Relaxed structures from a DFT study of the reaction C3H9OSi* + H* → C3H10OSi at a full inhibitor layer of (diethylamino)trimethylsilane (bound by SiMe3(NEt2) + H* → SiC3H9* + C4H11N; 2.5 per nm²) on amorphous HfO2 with 6.7 OH per nm²

They can include metastable forms and reference structures, such as a clean host or a free molecule. Learned potentials proposed many of the starting structures, and made any amorphous part.

A slab (C6H28Hf28O62Si2), relaxed in r2SCAN+rVV10 with the first 49 atoms held:
126
Lattice="11.0452 0 0 -0.3012 10.8186 0 0 0 32.5" pbc="T T F"
H 3.936 6.808 6
O 4.147 7.473 6.655
H 0.503 1.544 7.021
H 2.618 3.776 7.005
O 1.034 0.885 7.479
O 1.971 3.436 7.627
H 6.892 8.544 7.691
O 1.544 9.102 7.869
O 9.528 8.735 8.066
Hf 3.057 7.979 8.209
H 4.377 10.627 8.22
O 2.018 6.307 8.3
O 4.565 9.685 8.312
O 6.901 8.257 8.61
Hf -0.088 9.996 8.559
O 10.165 4.413 8.75
Hf 2.333 1.742 8.914
O 4.261 1.958 8.916
Hf 1.026 4.792 8.981
H 6.879 6.044 8.958
O 9.872 0.572 9.287
O 6.962 5.309 9.578
O 7.571 2.533 9.751
Hf 8.725 8.243 9.782
O 1.72 0.124 9.932
Hf 5.617 9.168 10.042
O 1.548 3.061 10.13
Hf 8.717 4.309 10.109
O 3.958 7.954 10.117
Hf 5.618 2.347 10.356
O 9.403 6.454 10.389
O 10.53 9.066 10.431
O 5.564 0.263 10.567
Hf 8.797 1.012 10.78
O 7.66 9.826 10.836
O 0.983 5.385 10.872
O 5.046 4.194 10.951
O 6.887 7.56 10.973
O 9.74 2.813 11.216
Hf 6.206 5.764 11.69
O 1.466 8.172 11.661
Hf 0.733 10.249 11.7
Hf -0.152 6.857 11.828
Hf 0.517 3.438 11.92
O 7.726 4.499 11.956
O 4.279 2.079 12.061
O 6.846 1.814 12.203
Hf 3.387 7.977 12.179
O 5.192 9.052 12.168
O 9.921 0.152 12.288
O 0.949 1.463 12.343
O 4.176 6.126 12.3
Hf 5.18 0.32 12.637
O 10.312 5.041 12.614
O 2.775 10.185 12.568
Hf 7.383 8.708 12.748
Hf 4.046 4.011 12.806
O 9.418 8.074 12.781
O 2.083 3.812 13.143
O 6.732 6.897 13.471
O 6.678 10.456 13.517
Hf 7.438 3.159 13.618
O 5.781 4.309 13.658
O 0.436 9.892 13.741
O 0.408 6.881 13.931
Hf 10.746 1.044 13.994
O 10.953 3.137 14.241
O 3.032 8.114 14.242
O 8.826 1.706 14.314
O 4.451 0.08 14.546
Hf 10.243 5.151 14.595
Hf 10.128 8.584 14.737
Hf 2.248 10.063 14.747
O 8.322 4.647 14.823
O 3.253 5.261 14.769
O 8.001 8.798 14.785
O 6.479 1.846 14.973
O 3.928 2.869 15.026
O 1.562 1.216 15.073
Hf 1.831 3.267 15.104
Hf 7.904 0.115 15.18
Hf 7.389 6.62 15.367
Hf 1.946 6.815 15.362
O 9.637 10.524 15.432
O 9.45 6.824 15.617
O 0.822 5.039 15.791
O 1.047 8.594 15.886
Hf 4.898 1.357 16.017
Hf 4.364 4.638 16.296
O 6.106 5.409 16.349
O 3.099 10.734 16.712
O 6.693 7.889 16.774
O 6.626 0.188 16.879
O 3.271 6.363 17.047
O 2.591 3.524 17.103
H 10.524 2.963 17.334
O 5.191 2.959 17.426
H 6.154 7.403 17.401
H 0.343 1.43 17.512
H 2.495 10.758 17.458
H 6.114 3.129 17.643
H 3.505 6.955 17.766
C 0.126 2.384 18.002
H 8.465 8.9 17.975
H 4.683 8.989 18.074
H 9.069 10.546 18.265
Si 6.601 10.473 18.443
Si 1.681 3.324 18.466
H 0.673 5.58 18.532
C 8.332 9.799 18.577
H 10.586 2.17 18.901
C 5.227 9.306 18.966
C 1.221 4.956 19.241
H 2.994 1.361 19.274
H 7.562 1.913 19.265
H 5.623 8.424 19.476
C 6.827 1.157 19.56
H 5.841 1.626 19.572
H 2.104 5.509 19.568
H 8.55 9.55 19.62
H 4.524 9.798 19.642
C 2.679 2.322 19.69
H 3.586 2.859 19.976
H 0.588 4.798 20.118
H 7.064 0.862 20.587
H 2.106 2.12 20.599
